Relaxed point defects in Ti2Zr3Si3 (P63/mcm)

Each is one defect in a periodic cell, named by the atoms that it adds and removes. Nearby atoms may have rearranged, and its site needn't be the most stable one. Unless it was free, the lattice is the bulk crystal's, which may come from another functional.

One Zr vacancy (Si36Ti24Zr35), relaxed in r2SCAN:
95
Lattice="0 0 10.6641 -11.6874 -6.7477 0 11.6874 -6.7477 0" pbc="T T T"
Ti -3.895 -11.243 0.011
Ti -7.789 -8.997 0.005
Ti 0.002 -8.999 0.012
Ti -7.789 -4.499 0.005
Ti 0.002 -4.497 0.012
Ti -3.895 -2.253 0.011
Zr -0.986 -11.788 1.334
Si 1.55 -10.817 1.336
Si -2.349 -9.425 1.343
Si 5.448 -9.439 1.322
Zr -4.874 -8.42 1.34
Zr 2.918 -8.449 1.332
Zr -9.733 -6.748 1.342
Si -7.017 -6.748 1.301
Zr -1.922 -6.748 1.329
Si 0.805 -6.748 1.338
Zr 5.863 -6.748 1.339
Si 8.59 -6.748 1.342
Zr -4.874 -5.076 1.34
Zr 2.918 -5.046 1.332
Si -2.349 -4.071 1.343
Si 5.448 -4.056 1.322
Si 1.55 -2.679 1.336
Zr -0.986 -1.707 1.334
Ti -7.791 -8.974 2.647
Ti -7.791 -4.521 2.647
Ti -3.907 -11.225 2.662
Ti 0.003 -8.995 2.658
Ti 0.003 -4.5 2.658
Ti -3.907 -2.27 2.662
Zr 0.985 -11.799 3.999
Si -1.559 -10.793 3.999
Si -5.472 -9.366 3.999
Si 2.357 -9.44 3.999
Zr 4.892 -8.466 3.999
Zr -2.927 -8.41 3.999
Si -8.559 -6.748 3.999
Si -0.777 -6.748 3.999
Zr 1.952 -6.748 3.999
Si 6.996 -6.748 3.999
Zr 9.72 -6.748 3.999
Zr -2.927 -5.085 3.999
Zr 4.892 -5.03 3.999
Si -5.472 -4.13 3.999
Si 2.357 -4.056 3.999
Si -1.559 -2.702 3.999
Zr 0.985 -1.696 3.999
Ti -3.907 -11.225 5.336
Ti 0.003 -8.995 5.34
Ti 0.003 -4.5 5.34
Ti -3.907 -2.27 5.336
Ti -7.791 -8.974 5.351
Ti -7.791 -4.521 5.351
Zr -0.986 -11.788 6.664
Si 1.55 -10.817 6.662
Si -2.349 -9.425 6.656
Si 5.448 -9.439 6.676
Zr -4.874 -8.42 6.658
Zr 2.918 -8.449 6.666
Zr -9.733 -6.748 6.656
Si -7.017 -6.748 6.697
Zr -1.922 -6.748 6.669
Si 0.805 -6.748 6.66
Zr 5.863 -6.748 6.659
Si 8.59 -6.748 6.656
Zr -4.874 -5.076 6.658
Zr 2.918 -5.046 6.666
Si -2.349 -4.071 6.656
Si 5.448 -4.056 6.676
Si 1.55 -2.679 6.662
Zr -0.986 -1.707 6.664
Ti -3.895 -11.243 7.987
Ti -7.789 -8.996 7.993
Ti 0.002 -8.999 7.987
Ti -7.789 -4.499 7.993
Ti 0.002 -4.497 7.987
Ti -3.895 -2.253 7.987
Zr 0.988 -11.797 9.331
Si -1.548 -10.813 9.331
Si -5.441 -9.427 9.331
Si 2.348 -9.431 9.331
Zr -2.908 -8.451 9.331
Zr 4.878 -8.447 9.331
Si -8.569 -6.748 9.331
Zr -5.855 -6.748 9.331
Si -0.797 -6.748 9.331
Zr 1.927 -6.748 9.331
Si 6.997 -6.748 9.331
Zr 9.723 -6.748 9.331
Zr -2.908 -5.045 9.331
Zr 4.878 -5.049 9.331
Si -5.441 -4.069 9.331
Si 2.348 -4.065 9.331
Si -1.548 -2.683 9.331
Zr 0.988 -1.698 9.331

One Ti vacancy (Si36Ti23Zr36, net moment 1.2 μB), relaxed in r2SCAN:
95
Lattice="0 0 10.6641 -11.6874 -6.7477 0 11.6874 -6.7477 0" pbc="T T T"
Ti -3.886 -11.24 0.008
Ti 3.886 -11.241 0.008
Ti 0 -4.51 0.008
Ti -3.896 -2.249 0.005
Ti 3.896 -2.249 0.01
Zr -0.99 -11.781 1.324
Si 5.438 -9.432 1.324
Zr -4.881 -8.451 1.334
Zr 2.906 -8.462 1.324
Zr 5.855 -6.753 1.334
Zr -9.72 -6.749 1.334
Si -6.99 -6.746 1.329
Zr -1.916 -6.748 1.324
Si 8.592 -6.741 1.324
Zr -4.871 -5.048 1.334
Zr 2.913 -5.043 1.334
Si -2.342 -4.07 1.324
Si 5.444 -4.069 1.329
Si 1.545 -2.68 1.329
Zr -0.984 -1.694 1.334
Si 1.568 -10.828 1.362
Si -2.369 -9.439 1.362
Si 0.802 -6.724 1.362
Ti 0 -8.997 2.565
Ti -7.782 -4.507 2.666
Ti 0.003 -4.486 2.666
Ti 7.779 -4.502 2.666
Ti -3.896 -2.249 2.653
Ti 3.896 -2.249 2.658
Zr 0.985 -11.792 4.006
Si -1.542 -10.807 3.984
Si -5.447 -9.429 4.006
Si 2.339 -9.427 3.984
Zr -2.913 -8.452 4.006
Zr 4.874 -8.452 3.992
Si -8.589 -6.75 4.006
Si -0.797 -6.756 3.984
Si 6.992 -6.75 4
Zr -5.861 -6.748 3.999
Zr 1.929 -6.747 4.006
Zr 9.722 -6.743 3.992
Zr -2.909 -5.048 3.992
Zr 4.878 -5.046 3.999
Si -5.442 -4.065 4
Si 2.349 -4.063 4.006
Si -1.55 -2.681 4
Zr 0.983 -1.702 3.999
Ti -3.889 -11.241 5.339
Ti 3.888 -11.243 5.339
Ti 0 -8.997 5.332
Ti 0.001 -4.507 5.339
Ti -3.896 -2.249 5.337
Ti 3.896 -2.249 5.343
Zr -0.984 -11.792 6.658
Si 1.539 -10.807 6.68
Si -2.337 -9.425 6.68
Si 5.446 -9.428 6.656
Zr -4.873 -8.452 6.67
Zr 2.912 -8.451 6.658
Si -6.991 -6.75 6.663
Si 0.797 -6.759 6.68
Si 8.591 -6.75 6.656
Zr -9.723 -6.742 6.67
Zr -1.929 -6.748 6.658
Zr 5.86 -6.748 6.664
Zr -4.877 -5.047 6.664
Zr 2.909 -5.049 6.67
Si -2.35 -4.065 6.656
Si 5.441 -4.066 6.663
Si 1.55 -2.679 6.663
Zr -0.982 -1.701 6.664
Ti -7.779 -4.502 7.981
Ti -0.004 -4.486 7.981
Ti 7.782 -4.508 7.981
Ti -3.896 -2.249 7.987
Ti 3.896 -2.249 7.993
Ti 0 -8.997 8.097
Zr 0.99 -11.78 9.34
Si -1.571 -10.829 9.301
Si -5.438 -9.434 9.338
Si 2.373 -9.442 9.301
Zr -2.905 -8.463 9.34
Zr 4.882 -8.452 9.328
Zr -5.856 -6.753 9.328
Si -8.591 -6.74 9.338
Si -0.801 -6.72 9.301
Zr 1.915 -6.748 9.34
Si 6.991 -6.746 9.334
Zr 9.718 -6.75 9.328
Zr -2.913 -5.041 9.328
Zr 4.871 -5.047 9.328
Si -5.445 -4.068 9.334
Si 2.341 -4.07 9.338
Si -1.546 -2.681 9.334
Zr 0.985 -1.695 9.328

One Si vacancy (Si35Ti24Zr36), relaxed in r2SCAN:
95
Lattice="0 0 10.6641 -11.6874 -6.7477 0 11.6874 -6.7477 0" pbc="T T T"
Ti -3.89 -11.245 0.011
Ti 0 -8.994 0.012
Ti 0 -4.501 0.012
Ti -3.89 -2.25 0.011
Zr -0.979 -11.793 1.335
Si 1.551 -10.822 1.337
Si -2.349 -9.425 1.342
Si 5.45 -9.427 1.33
Zr -4.879 -8.439 1.342
Zr 2.914 -8.447 1.331
Zr -9.718 -6.748 1.301
Si -7.01 -6.748 1.308
Zr -1.924 -6.748 1.327
Si 0.8 -6.748 1.336
Zr 5.871 -6.748 1.333
Si 8.597 -6.748 1.343
Zr -4.879 -5.057 1.342
Zr 2.914 -5.048 1.331
Si -2.349 -4.071 1.342
Si 5.45 -4.069 1.33
Si 1.551 -2.674 1.337
Zr -0.979 -1.702 1.335
Ti 3.886 -11.216 2.624
Ti 3.886 -2.279 2.624
Ti -3.896 -11.233 2.663
Ti 0.011 -9.003 2.658
Ti 0.011 -4.493 2.658
Ti -3.896 -2.262 2.663
Zr 1.021 -11.819 3.999
Si -1.53 -10.803 3.999
Si -5.477 -9.395 3.999
Si 2.354 -9.437 3.999
Zr -2.935 -8.431 3.999
Zr 4.885 -8.445 3.999
Zr -6.181 -6.748 3.999
Si -0.801 -6.748 3.999
Zr 1.925 -6.748 3.999
Si 7.007 -6.748 3.999
Zr 9.731 -6.748 3.999
Zr -2.935 -5.065 3.999
Zr 4.885 -5.05 3.999
Si -5.477 -4.1 3.999
Si 2.354 -4.059 3.999
Si -1.53 -2.693 3.999
Zr 1.021 -1.677 3.999
Ti -3.896 -11.233 5.335
Ti 0.011 -9.003 5.34
Ti 0.011 -4.493 5.34
Ti -3.896 -2.262 5.335
Ti 3.885 -11.217 5.374
Ti 3.885 -2.279 5.374
Zr -0.98 -11.793 6.663
Si 1.551 -10.822 6.661
Si -2.349 -9.425 6.656
Si 5.449 -9.427 6.668
Zr -4.879 -8.439 6.656
Zr 2.914 -8.447 6.667
Zr -9.719 -6.748 6.698
Si -7.011 -6.748 6.69
Zr -1.924 -6.748 6.671
Si 0.8 -6.748 6.662
Zr 5.871 -6.748 6.665
Si 8.597 -6.748 6.655
Zr -4.879 -5.057 6.656
Zr 2.914 -5.048 6.667
Si -2.349 -4.071 6.656
Si 5.449 -4.069 6.668
Si 1.551 -2.674 6.661
Zr -0.98 -1.702 6.663
Ti -3.89 -11.245 7.987
Ti 3.894 -11.23 8
Ti 0 -8.994 7.986
Ti 0 -4.501 7.986
Ti -3.89 -2.25 7.987
Ti 3.894 -2.266 8
Zr 0.99 -11.788 9.331
Si -1.545 -10.813 9.331
Si -5.44 -9.435 9.331
Si 2.343 -9.421 9.331
Zr -2.913 -8.451 9.331
Zr 4.88 -8.445 9.331
Si -8.586 -6.748 9.331
Zr -5.869 -6.748 9.331
Si -0.802 -6.748 9.331
Zr 1.921 -6.748 9.331
Si 7.001 -6.748 9.331
Zr 9.728 -6.748 9.331
Zr 4.88 -5.05 9.331
Zr -2.913 -5.044 9.331
Si -5.44 -4.06 9.331
Si 2.343 -4.074 9.331
Si -1.545 -2.683 9.331
Zr 0.99 -1.708 9.331
Ti 3.894 -11.23 10.662
Ti 3.894 -2.266 10.662
